Relaxed crystal structures

Fe2O(SO4)2·8H2O (P-1), relaxed in r2SCAN+U+rVV10:
{"group": "P-1", "cell": {"a": 7.104, "b": 8.876, "c": 10.861, "alpha": 106.58, "beta": 89.08, "gamma": 91.27}, "sites": [["Fe", "2i", 0.1616, 0.1005, 0.0414], ["Fe", "2i", 0.199, 0.8288, 0.7355], ["H", "2i", 0.0079, 0.2631, 0.9028], ["H", "2i", 0.0761, 0.3063, 0.7227], ["H", "2i", 0.0177, 0.0538, 0.6771], ["H", "2i", 0.1427, 0.3762, 1.0061], ["H", "2i", 0.1432, 0.7058, 0.2678], ["H", "2i", 0.1599, 0.9734, 0.5642], ["H", "2i", 0.2443, 0.5985, -0.027], ["H", "2i", 0.2847, 0.3649, 0.5949], ["H", "2i", 0.2731, 0.1047, 0.433], ["H", "2i", 0.2961, 0.6479, 0.485], ["H", "2i", 0.3245, 0.5653, 0.7642], ["H", "2i", 0.3838, 0.3164, 0.7078], ["H", "2i", 0.3676, 0.5728, 0.0801], ["H", "2i", 0.3971, 0.959, 0.4236], ["H", "2i", 0.4717, 0.702, 0.8302], ["H", "2i", 0.4782, 0.7111, 0.5699], ["S", "2i", 0.1927, 0.3717, 0.322], ["S", "2i", 0.4704, 0.9018, 0.1514], ["O", "2i", 0.0159, 0.6459, 0.6767], ["O", "2i", 0.0284, 0.7544, 0.2523], ["O", "2i", 0.0514, 0.2855, 0.9929], ["O", "2i", 0.0799, 0.9433, 0.8867], ["O", "2i", 0.0718, 0.951, 0.6303], ["O", "2i", 0.2452, 0.5364, 0.3382], ["O", "2i", 0.2667, 0.2744, 0.1955], ["O", "2i", 0.2872, 0.3827, 0.6879], ["O", "2i", 0.2746, 0.3149, 0.4243], ["O", "2i", 0.2789, 0.9401, 0.1191], ["O", "2i", 0.2889, 0.5176, 0.0087], ["O", "2i", 0.3127, 0.0324, 0.4795], ["O", "2i", 0.3376, 0.6782, 0.8153], ["O", "2i", 0.3429, 0.7251, 0.5635], ["O", "2i", 0.4157, 0.1473, 0.9684], ["O", "2i", 0.4422, 0.9559, 0.7592], ["O", "2i", 0.4543, 0.7762, 0.2139]]}

BaFe2O3(OH)2·7H2O (P-1), relaxed in r2SCAN+U+rVV10:
{"group": "P-1", "cell": {"a": 10.067, "b": 5.572, "c": 10.535, "alpha": 87.72, "beta": 78.15, "gamma": 85.78}, "sites": [["Ba", "2i", 0.1693, 0.6783, 0.1772], ["Fe", "2i", 0.1771, 0.1867, -0.0432], ["Fe", "2i", -0.0909, 0.2864, 0.1813], ["O", "2i", 0.0881, 0.1669, 0.1294], ["O", "2i", 0.2092, -0.1299, -0.1012], ["O", "2i", 0.0842, 0.3864, -0.1437], ["O", "2i", 0.3346, 0.3686, -0.0403], ["O", "2i", -0.1684, 0.2648, 0.366], ["O", "2i", 0.4124, -0.1362, 0.1293], ["O", "2i", 0.4018, 0.3358, 0.1854], ["O", "2i", 0.1103, -0.0667, 0.3924], ["O", "2i", 0.1474, 0.4188, 0.4179], ["O", "2i", 0.3881, 0.2041, 0.4438], ["O", "2i", 0.5856, 0.4894, 0.3268], ["O", "2i", 0.3837, 0.0381, 0.6924], ["H", "2i", 0.5063, -0.2013, 0.0992], ["H", "2i", 0.4171, 0.0289, 0.1561], ["H", "2i", 0.4089, 0.3708, 0.0921], ["H", "2i", 0.4756, 0.4051, 0.2151], ["H", "2i", 0.1001, 0.1079, 0.3983], ["H", "2i", 0.1151, -0.126, 0.4796], ["H", "2i", 0.1286, 0.5108, 0.4969], ["H", "2i", 0.2381, 0.3384, 0.4187], ["H", "2i", 0.448, 0.3375, 0.4321], ["H", "2i", 0.3791, 0.1477, 0.5338], ["H", "2i", 0.6735, 0.4245, 0.3454], ["H", "2i", 0.5952, 0.6626, 0.3086], ["H", "2i", 0.3309, -0.0445, 0.7701], ["H", "2i", 0.4729, -0.0484, 0.6665], ["H", "2i", 0.3323, 0.5104, -0.0963], ["H", "2i", -0.2191, 0.1219, 0.3811]]}

BaFe2O3(OH)2·9H2O (P-1), relaxed in r2SCAN+U+rVV10:
{"group": "P-1", "cell": {"a": 11.402, "b": 5.7, "c": 10.449, "alpha": 87.58, "beta": 72.95, "gamma": 89.72}, "sites": [["Ba", "2i", 0.0973, 0.687, 0.209], ["Fe", "2i", 0.1753, 0.2873, -0.0617], ["Fe", "2i", -0.0844, 0.1937, 0.1764], ["O", "2i", 0.0838, 0.1977, 0.1095], ["O", "2i", 0.1585, 0.6131, -0.0736], ["O", "2i", 0.1297, 0.123, -0.1906], ["O", "2i", 0.3439, 0.2108, -0.0753], ["O", "2i", -0.1106, 0.3357, 0.3465], ["O", "2i", 0.3106, 0.9664, 0.1622], ["O", "2i", 0.3212, 0.4745, 0.1367], ["O", "2i", 0.116, 0.9212, 0.4192], ["O", "2i", 0.1374, 0.4081, 0.4221], ["O", "2i", 0.3626, 0.2256, 0.3637], ["O", "2i", 0.3479, 0.1693, 0.6217], ["O", "2i", 0.3635, 0.6367, 0.562], ["O", "2i", 0.3952, 0.7643, 0.8134], ["O", "2i", 0.4525, 0.73, 0.2905], ["H", "2i", 0.4088, 0.2782, -0.1503], ["H", "2i", 0.2001, 0.6493, 0.6193], ["H", "2i", 0.3408, 0.0316, 0.0702], ["H", "2i", 0.2949, 0.1045, 0.2159], ["H", "2i", 0.355, 0.3963, 0.0521], ["H", "2i", 0.3873, 0.5374, 0.166], ["H", "2i", 0.1058, 0.8503, 0.5091], ["H", "2i", 0.1083, 0.0903, 0.4304], ["H", "2i", 0.1184, 0.4875, 0.5069], ["H", "2i", 0.2258, 0.372, 0.3985], ["H", "2i", 0.3697, 0.173, 0.4513], ["H", "2i", 0.4441, 0.2683, 0.3066], ["H", "2i", 0.267, 0.1421, 0.6899], ["H", "2i", 0.4121, 0.1505, 0.6655], ["H", "2i", 0.3821, 0.718, 0.634], ["H", "2i", 0.3661, 0.4675, 0.5848], ["H", "2i", 0.3141, 0.6927, 0.8587], ["H", "2i", 0.3876, 0.9195, 0.8518], ["H", "2i", 0.4128, 0.6957, 0.3863], ["H", "2i", 0.4001, 0.8413, 0.2587]]}

BaFe2O3(OH)2·9H2O (P-1), relaxed in r2SCAN+U+rVV10:
{"group": "P-1", "cell": {"a": 11.681, "b": 5.755, "c": 10.28, "alpha": 90.71, "beta": 69.16, "gamma": 90.24}, "sites": [["Ba", "2i", 0.0991, 0.6799, 0.2077], ["Fe", "2i", 0.1748, 0.301, -0.0836], ["Fe", "2i", -0.079, 0.197, 0.1768], ["O", "2i", 0.0877, 0.2261, 0.0987], ["O", "2i", 0.159, 0.6252, -0.0835], ["O", "2i", 0.1176, 0.1197, -0.2005], ["O", "2i", 0.3418, 0.2298, -0.1094], ["O", "2i", -0.1152, 0.3632, 0.3512], ["O", "2i", 0.315, 0.9548, 0.1108], ["O", "2i", 0.3473, 0.512, 0.1087], ["O", "2i", 0.1238, 0.9042, 0.4249], ["O", "2i", 0.1381, 0.3876, 0.4084], ["O", "2i", 0.3617, 0.18, 0.3156], ["O", "2i", 0.3316, 0.0446, 0.583], ["O", "2i", 0.3583, 0.5013, 0.5737], ["O", "2i", 0.3871, 0.7944, 0.7886], ["O", "2i", 0.4444, 0.6771, 0.3094], ["H", "2i", 0.4124, 0.2843, -0.1888], ["H", "2i", 0.2008, 0.5886, 0.6246], ["H", "2i", 0.3323, 0.0639, 0.0341], ["H", "2i", 0.3322, 0.0368, 0.1869], ["H", "2i", 0.3636, 0.4146, 0.0253], ["H", "2i", 0.3646, 0.6734, 0.0775], ["H", "2i", 0.1185, 0.8329, 0.5132], ["H", "2i", 0.1116, 0.0713, 0.44], ["H", "2i", 0.1246, 0.4756, 0.4949], ["H", "2i", 0.2252, 0.3444, 0.3728], ["H", "2i", 0.3569, 0.0681, 0.3877], ["H", "2i", 0.4483, 0.2209, 0.2737], ["H", "2i", 0.2484, 0.0736, 0.6518], ["H", "2i", 0.3682, -0.0537, 0.6341], ["H", "2i", 0.3987, 0.5637, 0.634], ["H", "2i", 0.3652, 0.3301, 0.5751], ["H", "2i", 0.3081, 0.7168, 0.8404], ["H", "2i", 0.3755, 0.9532, 0.8299], ["H", "2i", 0.4118, 0.6134, 0.4034], ["H", "2i", 0.4051, 0.5918, 0.2544]]}

RaFe2O3(OH)2·9H2O (P-1), relaxed in r2SCAN+U+rVV10:
{"group": "P-1", "cell": {"a": 11.801, "b": 5.763, "c": 10.393, "alpha": 90.91, "beta": 68.05, "gamma": 90.21}, "sites": [["Ra", "2i", 0.0958, 0.6926, 0.2125], ["Fe", "2i", 0.1766, 0.2945, -0.0819], ["Fe", "2i", -0.0827, 0.2011, 0.1752], ["O", "2i", 0.0847, 0.2152, 0.0985], ["O", "2i", 0.1592, 0.6175, -0.0837], ["O", "2i", 0.1265, 0.112, -0.2016], ["O", "2i", 0.3428, 0.2276, -0.1077], ["O", "2i", -0.1197, 0.3636, 0.3501], ["O", "2i", 0.3211, 0.9601, 0.1097], ["O", "2i", 0.3488, 0.5146, 0.1084], ["O", "2i", 0.1291, 0.9096, 0.4334], ["O", "2i", 0.1378, 0.3894, 0.4145], ["O", "2i", 0.3628, 0.1851, 0.3153], ["O", "2i", 0.3401, 0.0478, 0.5808], ["O", "2i", 0.3606, 0.5041, 0.5721], ["O", "2i", 0.3873, 0.7897, 0.7894], ["O", "2i", 0.4424, 0.6834, 0.3095], ["H", "2i", 0.4136, 0.281, -0.1876], ["H", "2i", 0.2051, 0.5871, 0.6243], ["H", "2i", 0.3385, 0.0671, 0.0325], ["H", "2i", 0.3377, 0.0438, 0.1845], ["H", "2i", 0.365, 0.4176, 0.0253], ["H", "2i", 0.3674, 0.6755, 0.0775], ["H", "2i", 0.1243, 0.8366, 0.5201], ["H", "2i", 0.1152, 0.076, 0.4496], ["H", "2i", 0.1266, 0.482, 0.4985], ["H", "2i", 0.2248, 0.3464, 0.3756], ["H", "2i", 0.3583, 0.0687, 0.384], ["H", "2i", 0.449, 0.2274, 0.2735], ["H", "2i", 0.2569, 0.0711, 0.6523], ["H", "2i", 0.3787, -0.0492, 0.6284], ["H", "2i", 0.3979, 0.5696, 0.6331], ["H", "2i", 0.3692, 0.3334, 0.5734], ["H", "2i", 0.3084, 0.712, 0.8407], ["H", "2i", 0.375, 0.9486, 0.8302], ["H", "2i", 0.4118, 0.6179, 0.4027], ["H", "2i", 0.4039, 0.5966, 0.256]]}

BaFe2O3(OH)2·9H2O (P-1), relaxed in r2SCAN+U+rVV10:
{"group": "P-1", "cell": {"a": 10.704, "b": 5.762, "c": 10.317, "alpha": 90.71, "beta": 95.7, "gamma": 87.71}, "sites": [["Ba", "2i", 0.0904, 0.6768, 0.262], ["Fe", "2i", 0.1803, 0.2864, 0.0129], ["Fe", "2i", -0.0873, 0.205, 0.1324], ["O", "2i", 0.0843, 0.2204, 0.145], ["O", "2i", 0.1657, 0.611, 0.0028], ["O", "2i", 0.1276, 0.1081, -0.1336], ["O", "2i", 0.3535, 0.2009, 0.0735], ["O", "2i", -0.128, 0.3711, 0.2872], ["O", "2i", 0.3158, 0.9356, 0.2814], ["O", "2i", 0.3351, 0.4893, 0.2886], ["O", "2i", 0.124, 0.8999, 0.4898], ["O", "2i", 0.1322, 0.3834, 0.4822], ["O", "2i", 0.3625, 0.1735, 0.5047], ["O", "2i", 0.354, 0.0217, 0.7683], ["O", "2i", 0.3806, 0.4761, 0.7705], ["O", "2i", 0.405, 0.745, 0.0092], ["O", "2i", 0.4105, 0.6911, 0.5391], ["H", "2i", 0.4219, 0.2614, 0.0307], ["H", "2i", 0.2154, 0.5729, 0.7322], ["H", "2i", 0.3385, 0.0392, 0.2146], ["H", "2i", 0.3297, 0.0206, 0.3653], ["H", "2i", 0.3605, 0.3888, 0.2182], ["H", "2i", 0.3607, 0.6466, 0.2708], ["H", "2i", 0.1283, 0.8287, 0.5759], ["H", "2i", 0.1086, 0.0667, 0.4998], ["H", "2i", 0.1237, 0.4761, 0.5616], ["H", "2i", 0.2211, 0.3284, 0.4893], ["H", "2i", 0.3699, 0.0476, 0.5671], ["H", "2i", 0.4483, 0.2228, 0.4927], ["H", "2i", 0.2685, 0.0539, 0.7941], ["H", "2i", 0.3916, -0.084, 0.8347], ["H", "2i", 0.4184, 0.5345, 0.8528], ["H", "2i", 0.39, 0.3048, 0.7732], ["H", "2i", 0.3193, 0.6846, 0.0115], ["H", "2i", 0.3939, 0.907, 0.0392], ["H", "2i", 0.4086, 0.608, 0.6209], ["H", "2i", 0.3845, 0.5824, 0.4701]]}

RaFe2O3(OH)2·9H2O (P-1), relaxed in r2SCAN+U+rVV10:
{"group": "P-1", "cell": {"a": 10.597, "b": 5.678, "c": 10.468, "alpha": 95.56, "beta": 90.31, "gamma": 85.09}, "sites": [["Ra", "2i", 0.0531, 0.7734, 0.2776], ["Fe", "2i", 0.1798, 0.265, 0.0236], ["Fe", "2i", -0.1049, 0.2447, 0.1267], ["O", "2i", 0.0686, 0.1939, 0.1453], ["O", "2i", 0.1554, 0.5925, 0.0145], ["O", "2i", 0.1642, 0.0574, -0.1246], ["O", "2i", 0.3527, 0.2003, 0.0864], ["O", "2i", -0.1448, 0.4594, 0.2775], ["O", "2i", 0.3124, 0.9807, 0.311], ["O", "2i", 0.3079, 0.5161, 0.2992], ["O", "2i", 0.1321, 0.9679, 0.5379], ["O", "2i", 0.127, 0.4151, 0.4638], ["O", "2i", 0.4019, 0.2182, 0.5227], ["O", "2i", 0.3878, 0.08, 0.7687], ["O", "2i", 0.4079, 0.5576, 0.7929], ["O", "2i", 0.3948, 0.7274, 0.0385], ["O", "2i", 0.3663, 0.7049, 0.5569], ["H", "2i", 0.4174, 0.2668, 0.0396], ["H", "2i", 0.2348, 0.4964, 0.7307], ["H", "2i", 0.334, 0.0673, 0.2397], ["H", "2i", 0.3444, 0.0665, 0.3894], ["H", "2i", 0.3431, 0.4198, 0.2231], ["H", "2i", 0.3386, 0.6742, 0.2993], ["H", "2i", 0.2149, 0.8851, 0.5532], ["H", "2i", 0.1475, 0.1208, 0.5064], ["H", "2i", 0.1337, 0.4954, 0.5513], ["H", "2i", 0.2082, 0.4221, 0.4214], ["H", "2i", 0.3992, 0.1479, 0.6044], ["H", "2i", 0.4921, 0.2278, 0.5019], ["H", "2i", 0.3025, 0.0603, 0.8059], ["H", "2i", 0.4464, -0.0405, 0.8001], ["H", "2i", 0.4073, 0.6209, 0.8842], ["H", "2i", 0.4271, 0.3861, 0.7928], ["H", "2i", 0.3073, 0.678, 0.0406], ["H", "2i", 0.383, 0.9027, 0.0524], ["H", "2i", 0.3827, 0.6919, 0.6483], ["H", "2i", 0.367, 0.5369, 0.5244]]}

BaFe2O3(OH)2·9H2O (P-1), relaxed in HSE06+D3:
{"group": "P-1", "cell": {"a": 11.905, "b": 5.797, "c": 10.334, "alpha": 91.13, "beta": 69.39, "gamma": 91.3}, "sites": [["Ba", "2i", 0.0983, 0.6769, 0.2112], ["Fe", "2i", 0.1686, 0.3102, -0.0803], ["Fe", "2i", -0.0818, 0.1957, 0.1781], ["O", "2i", 0.0795, 0.2485, 0.1003], ["O", "2i", 0.1616, 0.6303, -0.0887], ["O", "2i", 0.1128, 0.1225, -0.1949], ["O", "2i", 0.3296, 0.2383, -0.0992], ["O", "2i", -0.1188, 0.3496, 0.3556], ["O", "2i", 0.3043, 0.9623, 0.1143], ["O", "2i", 0.3418, 0.5254, 0.1117], ["O", "2i", 0.1195, 0.9041, 0.4262], ["O", "2i", 0.1441, 0.386, 0.4067], ["O", "2i", 0.3651, 0.1774, 0.3129], ["O", "2i", 0.3221, 0.0829, 0.5884], ["O", "2i", 0.3591, 0.535, 0.5625], ["O", "2i", 0.3834, 0.8147, 0.7831], ["O", "2i", 0.4609, 0.6681, 0.2924], ["H", "2i", 0.3999, 0.294, -0.176], ["H", "2i", 0.2036, 0.6126, 0.6173], ["H", "2i", 0.32, 0.0713, 0.0388], ["H", "2i", 0.3271, 0.039, 0.1872], ["H", "2i", 0.3533, 0.4269, 0.0305], ["H", "2i", 0.3556, 0.6854, 0.0809], ["H", "2i", 0.1168, 0.8352, 0.5132], ["H", "2i", 0.1123, 0.0701, 0.4387], ["H", "2i", 0.1324, 0.4748, 0.4916], ["H", "2i", 0.2291, 0.3485, 0.3688], ["H", "2i", 0.3532, 0.0861, 0.3944], ["H", "2i", 0.4511, 0.2079, 0.2736], ["H", "2i", 0.2406, 0.1006, 0.6575], ["H", "2i", 0.3605, -0.0149, 0.635], ["H", "2i", 0.393, 0.6042, 0.6265], ["H", "2i", 0.3599, 0.367, 0.5729], ["H", "2i", 0.3082, 0.7307, 0.8343], ["H", "2i", 0.3709, 0.9675, 0.8286], ["H", "2i", 0.4249, 0.618, 0.3879], ["H", "2i", 0.4164, 0.591, 0.241]]}

BaFe2O3(OH)2·9H2O (P-1), relaxed in r2SCAN+rVV10:
{"group": "P-1", "cell": {"a": 11.523, "b": 5.725, "c": 10.324, "alpha": 84.53, "beta": 73.56, "gamma": 92.22}, "sites": [["Ba", "2i", 0.0993, 0.696, 0.2084], ["Fe", "2i", 0.1719, 0.3063, -0.065], ["Fe", "2i", -0.0792, 0.1733, 0.1746], ["O", "2i", 0.0851, 0.1812, 0.1058], ["O", "2i", 0.1514, 0.6272, -0.0713], ["O", "2i", 0.126, 0.1454, -0.1927], ["O", "2i", 0.339, 0.2479, -0.0809], ["O", "2i", -0.1033, 0.3044, 0.3441], ["O", "2i", 0.3396, 0.9209, 0.1281], ["O", "2i", 0.3156, 0.4708, 0.1412], ["O", "2i", 0.1369, 0.9709, 0.4118], ["O", "2i", 0.1302, 0.4478, 0.4287], ["O", "2i", 0.3685, 0.1982, 0.3406], ["O", "2i", 0.3352, 0.2317, 0.6084], ["O", "2i", 0.3494, 0.6924, 0.5745], ["O", "2i", 0.3837, 0.8175, 0.8148], ["O", "2i", 0.4652, 0.7363, 0.3088], ["H", "2i", 0.4042, 0.3323, -0.1534], ["H", "2i", 0.1919, 0.6836, 0.6261], ["H", "2i", 0.3585, 0.0338, 0.0466], ["H", "2i", 0.3604, 0.7648, 0.1005], ["H", "2i", 0.3365, 0.3771, 0.0642], ["H", "2i", 0.3329, 0.3823, 0.2197], ["H", "2i", 0.1202, 0.8822, 0.5029], ["H", "2i", 0.2246, 0.0099, 0.3802], ["H", "2i", 0.1082, 0.5039, 0.5181], ["H", "2i", 0.1196, 0.2759, 0.4384], ["H", "2i", 0.3628, 0.226, 0.4344], ["H", "2i", 0.4542, 0.1945, 0.293], ["H", "2i", 0.2568, 0.1872, 0.6787], ["H", "2i", 0.4008, 0.198, 0.6495], ["H", "2i", 0.3721, 0.7625, 0.6474], ["H", "2i", 0.3501, 0.5191, 0.5934], ["H", "2i", 0.3046, 0.7328, 0.8626], ["H", "2i", 0.3741, 0.9751, 0.8449], ["H", "2i", 0.4168, 0.7275, 0.4046], ["H", "2i", 0.4224, 0.8359, 0.2586]]}

SrFe2O3(OH)2·9H2O (P-1), relaxed in r2SCAN+rVV10:
{"group": "P-1", "cell": {"a": 11.501, "b": 5.733, "c": 10.055, "alpha": 91.1, "beta": 70.95, "gamma": 90.97}, "sites": [["Sr", "2i", 0.1017, 0.6573, 0.2051], ["Fe", "2i", 0.1681, 0.3194, -0.0878], ["Fe", "2i", -0.0728, 0.1873, 0.1776], ["O", "2i", 0.0891, 0.2522, 0.0962], ["O", "2i", 0.158, 0.6433, -0.0831], ["O", "2i", 0.1, 0.1338, -0.1987], ["O", "2i", 0.3348, 0.24, -0.1104], ["O", "2i", -0.1071, 0.3615, 0.3529], ["O", "2i", 0.2913, 0.9509, 0.116], ["O", "2i", 0.3392, 0.5152, 0.1117], ["O", "2i", 0.1132, 0.8914, 0.4125], ["O", "2i", 0.1397, 0.3833, 0.3964], ["O", "2i", 0.3609, 0.1726, 0.3131], ["O", "2i", 0.3183, 0.0465, 0.5858], ["O", "2i", 0.3538, 0.5054, 0.5742], ["O", "2i", 0.3866, 0.8068, 0.7892], ["O", "2i", 0.4503, 0.6713, 0.3067], ["H", "2i", 0.4062, 0.2948, -0.1887], ["H", "2i", 0.1935, 0.5947, 0.6248], ["H", "2i", 0.3074, 0.062, 0.0397], ["H", "2i", 0.3159, 0.0305, 0.191], ["H", "2i", 0.3547, 0.4144, 0.0277], ["H", "2i", 0.3531, 0.6767, 0.0788], ["H", "2i", 0.1082, 0.8258, 0.5039], ["H", "2i", 0.107, 0.0606, 0.4237], ["H", "2i", 0.1222, 0.4636, 0.4876], ["H", "2i", 0.2272, 0.3426, 0.3657], ["H", "2i", 0.3548, 0.067, 0.39], ["H", "2i", 0.4485, 0.2079, 0.2702], ["H", "2i", 0.2349, 0.0792, 0.6503], ["H", "2i", 0.3537, -0.05, 0.6416], ["H", "2i", 0.3968, 0.5669, 0.6358], ["H", "2i", 0.3581, 0.3337, 0.5769], ["H", "2i", 0.3074, 0.7288, 0.8414], ["H", "2i", 0.3751, 0.9668, 0.8307], ["H", "2i", 0.4144, 0.6105, 0.4021], ["H", "2i", 0.4083, 0.5904, 0.2491]]}

Fe2O(SO4)2·8H2O (P-1), relaxed in r2SCAN+U+rVV10:
{"group": "P-1", "cell": {"a": 7.926, "b": 7.599, "c": 6.937, "alpha": 79.59, "beta": 117.54, "gamma": 87.79}, "sites": [["Fe", "2i", 0.1347, -0.1456, 0.2707], ["S", "2i", 0.1115, 0.2138, 0.4606], ["O", "1a", 0, 0, 0], ["O", "2i", 0.1817, 0.0251, 0.479], ["O", "2i", 0.0887, 0.2227, 0.6602], ["O", "2i", -0.0738, 0.2811, 0.2585], ["O", "2i", 0.2594, 0.3277, 0.4591], ["O", "2i", 0.0917, -0.3679, 0.1348], ["O", "2i", 0.3867, -0.1266, 0.2742], ["O", "2i", 0.3181, -0.3457, 0.5921], ["O", "2i", 0.4242, 0.177, 0.0702], ["H", "2i", 0.0955, -0.3454, -0.0077], ["H", "2i", 0.1565, -0.4884, 0.2253], ["H", "2i", 0.2472, -0.3294, 0.6747], ["H", "2i", 0.3084, -0.4697, 0.5718], ["H", "2i", 0.4068, -0.0121, 0.1938], ["H", "2i", 0.5106, -0.196, 0.386], ["H", "2i", 0.457, 0.2632, 0.1645], ["H", "2i", 0.3018, 0.2232, 0.9376]]}

Fe2O(SO4)2·6H2O (P-1), relaxed in r2SCAN+U:
{"group": "P-1", "cell": {"a": 6.837, "b": 7.825, "c": 7.027, "alpha": 81.1, "beta": 105.61, "gamma": 73.52}, "sites": [["Fe", "2i", 0.1635, -0.135, 0.2482], ["S", "2i", 0.0487, 0.2361, 0.4108], ["O", "1a", 0, 0, 0], ["O", "2i", 0.1692, 0.039, 0.4267], ["O", "2i", -0.0025, 0.2411, 0.6046], ["O", "2i", -0.1494, 0.3102, 0.2354], ["O", "2i", 0.1975, 0.3389, 0.4079], ["O", "2i", 0.251, -0.3848, 0.1794], ["O", "2i", 0.465, -0.1411, 0.2555], ["O", "2i", 0.4878, 0.1792, 0.1311], ["H", "2i", 0.2099, -0.3761, 0.0325], ["H", "2i", 0.2137, -0.4852, 0.2468], ["H", "2i", 0.4816, -0.0159, 0.2257], ["H", "2i", 0.5865, -0.2208, 0.3788], ["H", "2i", 0.6123, 0.211, 0.1967], ["H", "2i", 0.4839, 0.1914, 0.9903]]}

Fe2O(SO4)2·8H2O (P-1), relaxed in r2SCAN+U:
{"group": "P-1", "cell": {"a": 7.529, "b": 8.251, "c": 7.024, "alpha": 77.15, "beta": 101.8, "gamma": 75.78}, "sites": [["Fe", "2i", 0.14, -0.1258, 0.2489], ["S", "2i", 0.0418, 0.2419, 0.3848], ["O", "1a", 0, 0, 0], ["O", "2i", 0.13, 0.0585, 0.3919], ["O", "2i", 0.0068, 0.2397, 0.5902], ["O", "2i", -0.1412, 0.3208, 0.2289], ["O", "2i", 0.1767, 0.3401, 0.3601], ["O", "2i", 0.2135, -0.3555, 0.1722], ["O", "2i", 0.4149, -0.1493, 0.3046], ["O", "2i", 0.4806, 0.1427, 0.2341], ["O", "2i", 0.3094, 0.3259, 0.8283], ["H", "2i", 0.1804, -0.3402, 0.025], ["H", "2i", 0.1848, -0.46, 0.2395], ["H", "2i", 0.4454, -0.0334, 0.2797], ["H", "2i", 0.5041, -0.2307, 0.2581], ["H", "2i", 0.4182, 0.2064, 0.3149], ["H", "2i", 0.4144, 0.2106, 0.0931], ["H", "2i", 0.2041, 0.2972, 0.7517], ["H", "2i", 0.2641, 0.4526, 0.8015]]}

Fe2O(SO4)2·8H2O (P-1), relaxed in r2SCAN+U+rVV10:
{"group": "P-1", "cell": {"a": 7.328, "b": 8.189, "c": 6.924, "alpha": 77.63, "beta": 101.42, "gamma": 75.46}, "sites": [["Fe", "2i", 0.148, -0.1256, 0.2485], ["S", "2i", 0.0393, 0.244, 0.3861], ["O", "1a", 0, 0, 0], ["O", "2i", 0.1371, 0.0599, 0.3947], ["O", "2i", 0.0046, 0.2415, 0.5955], ["O", "2i", -0.1513, 0.3156, 0.2335], ["O", "2i", 0.1695, 0.3496, 0.3554], ["O", "2i", 0.231, -0.3568, 0.1697], ["O", "2i", 0.4307, -0.1507, 0.3128], ["O", "2i", 0.4982, 0.141, 0.2375], ["O", "2i", 0.3016, 0.3276, 0.838], ["H", "2i", 0.1952, -0.3387, 0.0198], ["H", "2i", 0.1938, -0.4582, 0.2341], ["H", "2i", 0.4611, -0.0332, 0.2856], ["H", "2i", 0.5201, -0.232, 0.2603], ["H", "2i", 0.4558, 0.2006, 0.3349], ["H", "2i", 0.4164, 0.215, 0.1018], ["H", "2i", 0.1912, 0.3009, 0.7614], ["H", "2i", 0.2614, 0.4559, 0.8065]]}

Fe2(SO4)2(OH)2·7H2O (P1), relaxed in r2SCAN+U+rVV10:
{"group": "P1", "cell": {"a": 7.05, "b": 7.444, "c": 6.729, "alpha": 91.67, "beta": 69.01, "gamma": 92}, "sites": [["Fe", "1a", 0.0047, -0.0125, -0.0066], ["Fe", "1a", 0.0032, 0.4895, -0.0172], ["S", "1a", 0.2692, 0.2536, 0.1733], ["S", "1a", -0.2576, 0.7293, -0.2074], ["O", "1a", -0.0997, 0.2385, -0.0024], ["O", "1a", 0.1123, 0.7395, -0.0255], ["O", "1a", 0.2487, 0.0882, 0.0531], ["O", "1a", 0.2443, 0.4162, 0.0589], ["O", "1a", -0.237, 0.8851, -0.07], ["O", "1a", -0.2287, 0.559, -0.1052], ["O", "1a", 0.4753, 0.2633, 0.1792], ["O", "1a", -0.4587, 0.7236, -0.2196], ["O", "1a", 0.1133, 0.254, 0.3882], ["O", "1a", -0.0941, 0.7389, -0.419], ["O", "1a", -0.137, -0.0317, 0.3075], ["O", "1a", -0.1887, 0.526, 0.295], ["O", "1a", 0.1551, 0.0326, -0.3135], ["O", "1a", 0.2005, 0.4581, -0.3304], ["O", "1a", -0.3921, 0.3121, 0.6059], ["O", "1a", 0.4151, 0.6453, 0.3067], ["O", "1a", 0.4859, 0.9729, 0.3935], ["H", "1a", -0.2466, 0.2379, 0.0341], ["H", "1a", 0.2609, 0.7425, -0.0761], ["H", "1a", -0.0973, -0.1064, 0.4032], ["H", "1a", -0.2895, -0.0277, 0.3642], ["H", "1a", -0.143, 0.6102, 0.3858], ["H", "1a", -0.2547, 0.4243, 0.3939], ["H", "1a", 0.0937, 0.091, -0.402], ["H", "1a", 0.1568, 0.3779, -0.4276], ["H", "1a", 0.2963, 0.0014, -0.4114], ["H", "1a", 0.2571, 0.5636, -0.4181], ["H", "1a", -0.3468, 0.3524, 0.7201], ["H", "1a", 0.4685, 0.3518, 0.6516], ["H", "1a", 0.5479, 0.5924, 0.2725], ["H", "1a", 0.3653, 0.5986, 0.1976], ["H", "1a", 0.458, 0.8575, 0.3296], ["H", "1a", 0.4878, 1.0722, 0.2993]]}
